Relaxed structures: Cs2OsZnC6N6

In Cs2OsZnC6N6, every Cs atom was replaced by Na or K. Each began in the structure of Cs2OsZnC6N6, and the atoms and the lattice relaxed within its symmetry.

Cs2OsZnC6N6 (Fm-3m), relaxed in PBEsol (GPAW):
{"group": "Fm-3m", "cell": {"a": 10.567}, "sites": [["C", "24e", 0, 0, 0.3106], ["Cs", "8c", 0.25, 0.25, 0.25], ["N", "24e", 0, 0, 0.1993], ["Os", "4b", 0, 0, 0.5], ["Zn", "4a", 0, 0, 0]]}

Cs2OsZnC6N6 (Fm-3m), relaxed in LDA (Quantum ESPRESSO):
{"group": "Fm-3m", "cell": {"a": 10.456}, "sites": [["C", "24e", 0, 0, 0.31], ["Cs", "8c", 0.25, 0.25, 0.25], ["N", "24e", 0, 0, 0.1979], ["Os", "4b", 0, 0, 0.5], ["Zn", "4a", 0, 0, 0]]}

Cs2OsZnC6N6 (Fm-3m), relaxed in MS2 (GPAW):
{"group": "Fm-3m", "cell": {"a": 10.609}, "sites": [["C", "24e", 0, 0, 0.3103], ["Cs", "8c", 0.25, 0.25, 0.25], ["N", "24e", 0, 0, 0.2001], ["Os", "4b", 0, 0, 0.5], ["Zn", "4a", 0, 0, 0]]}

Cs2OsZnC6N6 (Fm-3m), relaxed in HSE06 (VASP):
{"group": "Fm-3m", "cell": {"a": 10.668}, "sites": [["C", "24e", 0, 0, 0.3104], ["Cs", "8c", 0.25, 0.25, 0.25], ["N", "24e", 0, 0, 0.201], ["Os", "4b", 0, 0, 0.5], ["Zn", "4a", 0, 0, 0]]}

Na2OsZnC6N6 (Fm-3m), unstable to distortion according to a learned potential, relaxed in PBEsol (GPAW):
{"group": "Fm-3m", "cell": {"a": 10.537}, "sites": [["C", "24e", 0, 0, 0.3105], ["N", "24e", 0, 0, 0.1989], ["Na", "8c", 0.25, 0.25, 0.25], ["Os", "4b", 0, 0, 0.5], ["Zn", "4a", 0, 0, 0]]}

Na2OsZnC6N6 (Fm-3m), unstable to distortion according to a learned potential, relaxed in LDA (Quantum ESPRESSO):
{"group": "Fm-3m", "cell": {"a": 10.448}, "sites": [["C", "24e", 0, 0, 0.31], ["N", "24e", 0, 0, 0.1978], ["Na", "8c", 0.25, 0.25, 0.25], ["Os", "4b", 0, 0, 0.5], ["Zn", "4a", 0, 0, 0]]}

Na2OsZnC6N6 (Fm-3m), unstable to distortion according to a learned potential, relaxed in MS2 (GPAW):
{"group": "Fm-3m", "cell": {"a": 10.569}, "sites": [["C", "24e", 0, 0, 0.3101], ["N", "24e", 0, 0, 0.1996], ["Na", "8c", 0.25, 0.25, 0.25], ["Os", "4b", 0, 0, 0.5], ["Zn", "4a", 0, 0, 0]]}

Na2OsZnC6N6 (Fm-3m), unstable to distortion according to a learned potential, relaxed in HSE06 (VASP):
{"group": "Fm-3m", "cell": {"a": 10.62}, "sites": [["C", "24e", 0, 0, 0.3102], ["N", "24e", 0, 0, 0.2003], ["Na", "8c", 0.25, 0.25, 0.25], ["Os", "4b", 0, 0, 0.5], ["Zn", "4a", 0, 0, 0]]}

K2OsZnC6N6 (Fm-3m), unstable to distortion according to a learned potential, relaxed in r2SCAN (VASP):
{"group": "Fm-3m", "cell": {"a": 10.597}, "sites": [["C", "24e", 0, 0, 0.3099], ["K", "8c", 0.25, 0.25, 0.25], ["N", "24e", 0, 0, 0.1993], ["Os", "4b", 0, 0, 0.5], ["Zn", "4a", 0, 0, 0]]}

K2OsZnC6N6 (Fm-3m), unstable to distortion according to a learned potential, relaxed in PBEsol (GPAW):
{"group": "Fm-3m", "cell": {"a": 10.547}, "sites": [["C", "24e", 0, 0, 0.3105], ["K", "8c", 0.25, 0.25, 0.25], ["N", "24e", 0, 0, 0.1991], ["Os", "4b", 0, 0, 0.5], ["Zn", "4a", 0, 0, 0]]}

K2OsZnC6N6 (Fm-3m), unstable to distortion according to a learned potential, relaxed in LDA (Quantum ESPRESSO):
{"group": "Fm-3m", "cell": {"a": 10.447}, "sites": [["C", "24e", 0, 0, 0.3099], ["K", "8c", 0.25, 0.25, 0.25], ["N", "24e", 0, 0, 0.1978], ["Os", "4b", 0, 0, 0.5], ["Zn", "4a", 0, 0, 0]]}

K2OsZnC6N6 (Fm-3m), unstable to distortion according to a learned potential, relaxed in HSE06 (VASP):
{"group": "Fm-3m", "cell": {"a": 10.633}, "sites": [["C", "24e", 0, 0, 0.3102], ["K", "8c", 0.25, 0.25, 0.25], ["N", "24e", 0, 0, 0.2005], ["Os", "4b", 0, 0, 0.5], ["Zn", "4a", 0, 0, 0]]}
